Relaxed structures from a DFT study of CNH adsorbed on Sc/Si-terminated ScSi(010) (axes c < a < b)

They can include metastable forms and reference structures, such as a clean host or a free molecule. Learned potentials proposed many of the starting structures, and made any amorphous part.

A slab (CHNSc32Si32), relaxed in rev-vdW-DF2 with the first 32 atoms held:
67
Lattice="10.8048 0 0 -0.896 10.7675 0 0 0 25" pbc="T T F"
Sc 0.619 0.673 6
Sc 6.022 0.673 6
Sc 3.096 3.365 6
Sc 8.499 3.365 6
Sc 0.171 6.057 6
Sc 5.574 6.057 6
Sc 2.648 8.749 6
Sc 8.051 8.749 6
Si 3.321 0.673 6.562
Si 8.723 0.673 6.562
Si 0.395 3.365 6.562
Si 5.798 3.365 6.562
Si 2.873 6.057 6.562
Si 8.275 6.057 6.562
Si -0.053 8.749 6.562
Si 5.35 8.749 6.562
Si 4.559 2.019 8.182
Si 9.961 2.019 8.182
Si 1.634 4.711 8.182
Si 7.036 4.711 8.182
Si 4.111 7.403 8.182
Si 9.514 7.403 8.182
Si 1.186 10.095 8.182
Si 6.588 10.095 8.182
Sc 1.858 2.019 8.744
Sc 7.26 2.019 8.744
Sc 4.335 4.711 8.744
Sc 9.738 4.711 8.744
Sc 1.41 7.403 8.744
Sc 6.812 7.403 8.744
Sc 3.887 10.095 8.744
Sc 9.289 10.095 8.744
Sc 4.123 7.382 10.916
Sc 9.463 7.396 10.944
Sc 1.159 10.116 10.9
Sc 9.982 2.008 10.957
Sc 4.56 2.054 10.951
Sc 1.635 4.666 10.956
Sc 7.029 4.723 10.951
Sc 6.618 10.094 10.957
Si 1.328 7.326 11.408
Si 3.941 10.161 11.388
Si 7.268 2.022 11.502
Si 4.319 4.713 11.547
Si 9.736 4.703 11.499
Si 6.796 7.42 11.542
Si 9.29 10.08 11.538
Si 1.882 2.007 11.562
Si 2.607 8.76 12.675
Si 6.034 0.681 13.147
Si 5.591 6.048 13.142
Si 0.63 0.666 13.188
Si 3.105 3.368 13.235
Si 8.507 3.361 13.174
Si 0.185 6.055 13.176
Si 8.03 8.748 13.217
Sc 8.72 0.672 13.606
Sc 0.39 3.378 13.612
Sc 5.813 3.359 13.604
Sc 8.293 6.044 13.599
Sc 0.075 8.758 13.615
Sc 3.357 0.416 13.727
Sc 2.908 6.293 13.747
Sc 5.065 8.724 13.731
C 2.746 9.056 14.531
N 3.429 7.953 15.139
H 3.543 8.051 16.154

A slab (CHNSc32Si32), relaxed in rev-vdW-DF2 with the first 32 atoms held:
67
Lattice="10.8048 0 0 -0.896 10.7675 0 0 0 25" pbc="T T F"
Sc 0.619 0.673 6
Sc 6.022 0.673 6
Sc 3.096 3.365 6
Sc 8.499 3.365 6
Sc 0.171 6.057 6
Sc 5.574 6.057 6
Sc 2.648 8.749 6
Sc 8.051 8.749 6
Si 3.321 0.673 6.562
Si 8.723 0.673 6.562
Si 0.395 3.365 6.562
Si 5.798 3.365 6.562
Si 2.873 6.057 6.562
Si 8.275 6.057 6.562
Si -0.053 8.749 6.562
Si 5.35 8.749 6.562
Si 4.559 2.019 8.182
Si 9.961 2.019 8.182
Si 1.634 4.711 8.182
Si 7.036 4.711 8.182
Si 4.111 7.403 8.182
Si 9.514 7.403 8.182
Si 1.186 10.095 8.182
Si 6.588 10.095 8.182
Sc 1.858 2.019 8.744
Sc 7.26 2.019 8.744
Sc 4.335 4.711 8.744
Sc 9.738 4.711 8.744
Sc 1.41 7.403 8.744
Sc 6.812 7.403 8.744
Sc 3.887 10.095 8.744
Sc 9.289 10.095 8.744
Sc 4.508 2.012 10.944
Sc 9.973 1.999 10.916
Sc 7.009 4.732 10.899
Sc 1.663 4.71 10.957
Sc 4.132 7.392 10.957
Sc 9.514 7.438 10.951
Sc 6.589 10.05 10.956
Sc 1.178 10.106 10.951
Si 7.178 1.942 11.408
Si 9.79 4.777 11.388
Si 1.842 2.036 11.541
Si 4.335 4.695 11.538
Si 1.417 7.405 11.503
Si 3.885 10.086 11.499
Si 9.273 10.097 11.547
Si 6.836 7.391 11.562
Si 8.457 3.376 12.675
Si 0.636 0.664 13.142
Si 0.183 6.064 13.147
Si 6.035 0.671 13.175
Si 3.076 3.363 13.217
Si 5.584 6.049 13.188
Si 2.656 8.745 13.175
Si 8.059 8.752 13.235
Sc 3.338 0.66 13.599
Sc 5.925 3.373 13.615
Sc 2.87 6.055 13.607
Sc -0.038 8.742 13.604
Sc 5.345 8.761 13.612
Sc 8.757 0.909 13.746
Sc 0.109 3.34 13.732
Sc 8.311 5.8 13.726
C 8.595 3.672 14.531
N 9.276 2.568 15.138
H 9.393 2.665 16.153

A slab (CHNSc32Si32), relaxed in rev-vdW-DF2 with the first 32 atoms held:
67
Lattice="10.8048 0 0 -0.896 10.7675 0 0 0 25" pbc="T T F"
Sc 0.619 0.673 6
Sc 6.022 0.673 6
Sc 3.096 3.365 6
Sc 8.499 3.365 6
Sc 0.171 6.057 6
Sc 5.574 6.057 6
Sc 2.648 8.749 6
Sc 8.051 8.749 6
Si 3.321 0.673 6.562
Si 8.723 0.673 6.562
Si 0.395 3.365 6.562
Si 5.798 3.365 6.562
Si 2.873 6.057 6.562
Si 8.275 6.057 6.562
Si -0.053 8.749 6.562
Si 5.35 8.749 6.562
Si 4.559 2.019 8.182
Si 9.961 2.019 8.182
Si 1.634 4.711 8.182
Si 7.036 4.711 8.182
Si 4.111 7.403 8.182
Si 9.514 7.403 8.182
Si 1.186 10.095 8.182
Si 6.588 10.095 8.182
Sc 1.858 2.019 8.744
Sc 7.26 2.019 8.744
Sc 4.335 4.711 8.744
Sc 9.738 4.711 8.744
Sc 1.41 7.403 8.744
Sc 6.812 7.403 8.744
Sc 3.887 10.095 8.744
Sc 9.289 10.095 8.744
Sc 4.561 2.038 10.936
Sc 9.96 1.998 10.935
Sc 1.622 4.715 10.947
Sc 7.018 4.708 10.936
Sc 4.106 7.415 10.947
Sc 9.513 7.39 10.941
Sc 1.2 10.097 10.941
Sc 6.61 10.099 10.935
Si 1.859 2.021 11.503
Si 7.261 2.019 11.487
Si 4.319 4.727 11.53
Si 9.722 4.697 11.467
Si 1.408 7.405 11.483
Si 6.811 7.402 11.503
Si 3.901 10.113 11.467
Si 9.306 10.08 11.517
Si 6.027 0.675 13.146
Si 8.498 3.36 13.146
Si 0.122 6.016 13.115
Si 2.686 8.802 13.115
Si 0.629 0.655 13.16
Si 3.092 3.372 13.17
Si 5.567 6.061 13.17
Si 8.07 8.741 13.16
Sc 3.333 0.675 13.578
Sc 8.715 0.681 13.577
Sc 0.384 3.357 13.572
Sc 5.812 3.353 13.578
Sc 8.275 6.045 13.578
Sc 5.358 8.762 13.572
Sc 2.794 6.13 13.742
Sc 0.044 8.662 13.706
C 1.303 7.512 15.038
N 2.127 6.756 15.679
H 2.149 6.737 16.703
